Relaxed surfaces of Pt7O6Al3 (P3m1)

Miller indices refer to the conventional cell with roughly a = 2.8 Å, c = 28.4 Å. A slab's termination, or an adsorbate's site, needn't be the most stable one. Unless it was free, the lattice is the bulk crystal's, which may come from another functional.

A (0001) slab (3 Al, 6 O and 7 Pt atoms), relaxed in r2SCAN with the first 12 atoms held:
16
Lattice="2.7642 0 0 -1.3821 2.3939 0 0 0 40.0907" pbc="T T F"
O 1.382 0.798 11.879
Al 0 0 12.801
O 0 1.596 13.833
Pt 0 1.596 15.842
O 0 1.596 17.899
Al 0 0 18.873
O 1.382 0.798 19.851
Pt 1.382 0.798 21.901
O 1.382 0.798 23.918
Al 0 0 24.937
O 0 1.596 25.871
Pt 0 1.596 28.053
Pt 1.382 0.798 7.217
Pt 1.382 0.798 9.729
Pt 0 1.596 30.58
Pt 1.382 0.798 32.957

A (0001) slab (3 Al, 6 O and 7 Pt atoms), relaxed in r2SCAN with the first 10 atoms held:
16
Lattice="2.7642 0 0 -1.3821 2.3939 0 0 0 40.527" pbc="T T F"
O 0 1.596 13.131
Al 0 0 14.104
O 1.382 0.798 15.082
Pt 1.382 0.798 17.133
O 1.382 0.798 19.15
Al 0 0 20.168
O 0 1.596 21.102
Pt 0 1.596 23.285
Pt 0 1.596 25.812
Pt 1.382 0.798 28.212
O 1.382 0.798 7.13
Al 0 0 7.888
O 0 1.596 9.098
Pt 0 1.596 11.034
Pt 1.382 0.798 30.789
Pt 1.382 0.798 33.388
